Relaxed structures: amorphous Si63Al37 oxynitride with 44% N

A learned potential made each cell by melting and quenching, and DFT then relaxed it at 0 K.

A cell of the glass, with its volume free (Al15N27O34Si26), relaxed in r2SCAN+rVV10:
102
Lattice="10.6298 0 0 0 10.6298 0 0 0 10.6298" pbc="T T T"
N 0.057 6.988 0.04
Si 1.717 6.604 0.067
Al 5.542 5.113 0.506
Al 8.22 4.112 0.557
O 3.924 5.01 1.018
O 8.356 5.806 1.192
O 10.25 1.415 1.257
O 5.657 1.835 1.57
Al 0.425 10.143 1.561
N 1.832 6.443 1.726
N 6.88 8.1 1.669
O 8.375 3.113 1.999
Al 0.058 6.937 2.003
O 1.941 0.142 2.094
Si 7.408 6.582 2.225
O 4.49 9.571 2.213
Si 2.989 5.382 2.288
O 6.179 5.484 2.341
Si 9.484 2.142 2.541
N 10.303 8.743 2.539
Si 6.048 9.187 2.705
Si 3.281 10.553 2.892
O 6.839 10.615 2.921
N 2.336 3.943 3.045
Al 5.642 1.78 3.266
N 10.325 5.501 3.291
N 3.898 6.176 3.498
O 0.057 2.755 3.626
N 9.184 1.001 3.728
N 3.835 1.275 3.695
N 5.112 3.527 3.667
Si 0.845 4.313 3.813
Si 5.266 5.171 3.795
O 7.975 6.662 3.774
Al 4.097 7.919 3.796
Si 3.529 2.972 3.946
O 2.791 9.165 3.875
N 5.759 8.469 4.212
Si 10.049 8.959 4.2
Si 7.832 0.115 4.259
Si 9.016 5.473 4.424
O 8.239 4.067 4.629
O 0.497 10.457 4.728
N 8.467 9.263 4.827
Si 10.505 1.441 4.903
N 6.783 1.286 5.079
N 0.601 8.061 5.102
O 5.835 5.753 5.175
Al 7.192 7.887 5.23
Si 1.707 9.309 5.175
O 3.362 3.455 5.512
N 0.983 4.642 5.453
Al 7.881 2.718 5.6
O 1.153 1.991 5.803
N 9.334 6.168 5.922
Al 0.533 6.404 5.898
O 9.382 1.819 6.102
O 2.742 9.694 6.266
Si 1.244 3.444 6.616
Si 6.191 1.204 6.764
Al 5.547 6.023 6.898
N 4.539 1.544 7.003
Si 4.032 3.171 6.991
N 7.002 7.204 6.961
Si 8.348 6.261 7.273
O 1.554 6.578 7.276
Al 3.146 0.285 7.429
O 6.55 10.385 7.426
N 7.333 2.478 7.454
N 5.231 4.28 7.547
O 10.526 3.663 7.679
N 2.504 3.317 7.781
O 4.156 6.829 7.794
Al 9.269 2.269 7.886
O 7.814 4.89 8.004
O 1.627 0.314 8.25
Si 6.64 3.825 8.405
Si 2.621 6.418 8.416
O 4.163 9.899 8.431
O 9.586 6.441 8.468
O 10.317 8.969 8.458
Si 5.742 10.297 8.872
Si 0.347 10.393 9.033
N 9.905 1.124 9.138
Al 10.512 4.914 9.111
Al 4.266 8.244 9.124
O 5.953 1.07 9.547
Si 2.485 3.449 9.5
N 1.842 5.151 9.527
Si 9.807 7.795 9.484
N 2.741 7.522 9.719
N 5.799 8.945 9.819
O 3.924 2.974 9.978
O 8.336 8.162 10.005
N 9.635 3.688 10.16
N 6.564 3.798 10.202
Si 10.442 2.203 10.347
O 1.402 2.541 10.297
O 6.109 6.5 10.295
O 0.619 9.906 10.538
Al 5.415 2.293 10.615
Si 6.841 7.929 10.557

A cell of the glass, with its volume free (Al15N27O34Si26), relaxed in r2SCAN+rVV10:
102
Lattice="10.5071 0 0 0 10.5071 0 0 0 10.5071" pbc="T T T"
Si 10.3 1.143 0.046
Al 5.624 10.08 0.029
O 6.428 8.254 0.09
O 4.539 6.402 0.21
Si 10.436 6.664 0.525
Si 2.263 2.779 0.622
Si 5.418 2.652 0.71
O 2.851 4.422 0.688
Si 8.146 4.765 0.746
O 6.924 5.809 0.884
Si 5.871 6.972 1.014
N 3.778 2.205 1.281
O 9.836 7.94 1.327
N 4.322 9.919 1.296
O 10.194 1.318 1.657
N 0.748 5.788 1.689
N 1.445 3.062 2.129
O 6.043 3.17 2.142
O 2.784 7.463 2.094
Si 3.776 0.718 2.218
N 8.757 4.414 2.283
Al 3.106 3.929 2.531
Al 4.049 8.54 2.495
Al 0.045 4.323 2.6
N 5.596 7.569 2.556
Si 0.857 1.556 2.826
Si 1.652 6.635 2.803
N 2.2 0.483 2.926
Si 9.689 7.981 2.932
O 9.54 9.557 3.243
O 4.839 0.944 3.441
N 8.291 7.111 3.36
O 7.877 1.071 3.609
O 2.269 5.276 3.63
Si 5.945 3.712 3.704
O 6.698 5.127 3.718
Si 8.35 5.409 3.738
N 0.615 7.53 3.801
Si 6.759 7.747 3.764
N 4.259 3.928 3.95
O 7.035 9.374 4.161
Si 8.484 10.192 4.24
N 0.221 2.099 4.3
O 10.005 4.883 4.292
O 3.673 8.834 4.272
Al 6.216 0.963 4.458
Al 2.49 10.171 4.579
Al 8.884 2.074 4.887
N 6.795 2.771 4.978
Si 3.227 4.831 4.974
O 6.093 7.263 5.214
Si 0.574 8 5.448
O 2.929 1.226 5.497
O 8.2 5.687 5.556
Al 4.382 7.744 5.585
N 9.028 0.357 5.686
Al 1.438 2.336 5.676
O 3.706 6.164 5.685
O 9.431 8.059 5.718
N 1.124 9.609 5.661
Al 9.614 4.819 6.043
N 5.571 0.586 6.21
N 2.248 3.991 6.165
O 9.207 3.112 6.346
O 1.194 6.884 6.438
Si 10.453 0.006 6.552
Si 4.159 1.399 6.593
O 4.78 2.998 6.615
Si 6.481 3.121 6.671
Al 6.834 6.226 6.664
O 4.356 8.928 6.823
O 7.227 9.056 6.926
Si 8.741 8.478 7.134
O 6.616 4.598 7.174
Si 5.721 9.709 7.151
N 0.698 1.488 7.276
Al 1.67 5.49 7.398
Al 3.449 3.557 7.684
N 10.361 4.899 7.783
O 5.706 6.916 7.838
N 9.901 9.477 7.838
O 7.067 2.237 7.937
Al 9.919 2.799 7.967
N 3.374 1.689 8.086
N 8.333 7.105 8.079
Si 1.901 1.025 8.547
N 3.024 5.032 8.61
Si 9.649 6.191 8.77
O 5.846 9.672 8.792
O 1.824 9.907 8.757
Al 6.646 7.885 8.851
Si 0.413 9.089 9.152
N 9.203 1.865 9.448
Si 7.504 2.162 9.539
N 0.357 7.369 9.458
N 1.369 1.866 10.007
Si 3.911 5.071 10.04
O 4.985 3.811 10.084
O 7.499 3.6 10.32
N 9.327 5.566 10.31
O 10.405 10.039 10.376
N 6.29 1.346 10.484
